Relaxed surfaces of Ir3Os7Si10La10 (Pmm2)

Miller indices refer to the conventional cell with roughly a = 21.1 Å, b = 4.2 Å, c = 7.3 Å. A slab's termination, or an adsorbate's site, needn't be the most stable one. Unless it was free, the lattice is the bulk crystal's, which may come from another functional.

A (501) slab (9 Ir, 30 La, 21 Os and 30 Si atoms), relaxed in r2SCAN with the first 40 atoms held:
90
Lattice="4.2149 0 0 0 42.1168 0 0 0 26.0184" pbc="T T F"
Si 2.107 5.216 10.889
Si 2.107 13.652 10.885
Si 2.107 22.08 10.877
Si 2.107 30.5 10.864
Si 2.107 38.953 10.897
Si 0 2.081 11.487
Si 0 10.466 11.478
Si 0 18.953 11.51
Si 0 27.317 11.47
Si 0 35.768 11.499
Os 2.107 3.12 12.118
Ir 2.107 11.529 12.097
Os 2.107 19.991 12.11
Ir 2.107 28.384 12.083
Os 2.107 36.833 12.085
La 2.107 16.932 12.75
La 2.107 33.769 12.747
La 2.107 0.067 12.766
La 2.107 8.478 12.783
La 2.107 25.332 12.79
La 0 5.134 13.243
La 0 21.96 13.249
La 0 13.547 13.263
La 0 30.401 13.251
La 0 38.812 13.27
Ir 0 2.082 13.931
Os 0 10.489 13.908
Os 0 18.902 13.949
Os 0 27.354 13.899
Os 0 35.747 13.928
Si 2.107 3.148 14.548
Si 2.107 11.528 14.539
Si 2.107 19.964 14.535
Si 2.107 28.392 14.528
Si 2.107 36.813 14.515
Si 0 8.393 15.138
Si 0 16.779 15.128
Si 0 33.629 15.121
Si 0 42.08 15.149
Si 0 25.266 15.16
Si 0 21.249 7.747
Si 0 29.582 7.749
Si 0 37.964 7.738
Si 0 4.364 7.76
Si 0 12.731 7.768
Ir 2.107 5.14 8.512
Os 2.107 13.559 8.525
Ir 2.107 22.012 8.5
Os 2.107 30.406 8.506
Os 2.107 38.77 8.53
La 0 15.429 8.936
La 0 32.276 8.929
La 0 40.667 8.925
La 2.107 10.764 9.006
La 2.107 27.614 8.992
La 2.107 36.001 9.005
La 2.107 2.298 9.051
La 2.107 19.169 9.059
La 0 7.015 9.189
La 0 23.885 9.211
Os 0 4.192 10.281
Os 0 12.608 10.326
Os 0 21.058 10.27
Os 0 29.453 10.308
Ir 0 37.89 10.317
Os 2.107 1.01 15.707
Os 2.107 9.417 15.745
Ir 2.107 17.837 15.711
Os 2.107 26.29 15.732
Ir 2.107 34.693 15.7
La 2.107 6.593 16.837
La 0 2.851 17.023
La 0 11.311 16.976
La 0 19.729 17.023
La 0 28.124 17.021
La 0 36.578 17.009
La 2.107 15.06 17.103
La 2.107 23.477 17.129
La 2.107 31.916 17.079
La 2.107 40.306 17.079
Os 0 0.056 17.507
Ir 0 8.468 17.514
Os 0 16.953 17.496
Os 0 25.34 17.528
Os 0 33.809 17.488
Si 2.107 0.88 18.265
Si 2.107 9.244 18.267
Si 2.107 17.763 18.287
Si 2.107 26.177 18.286
Si 2.107 34.611 18.281
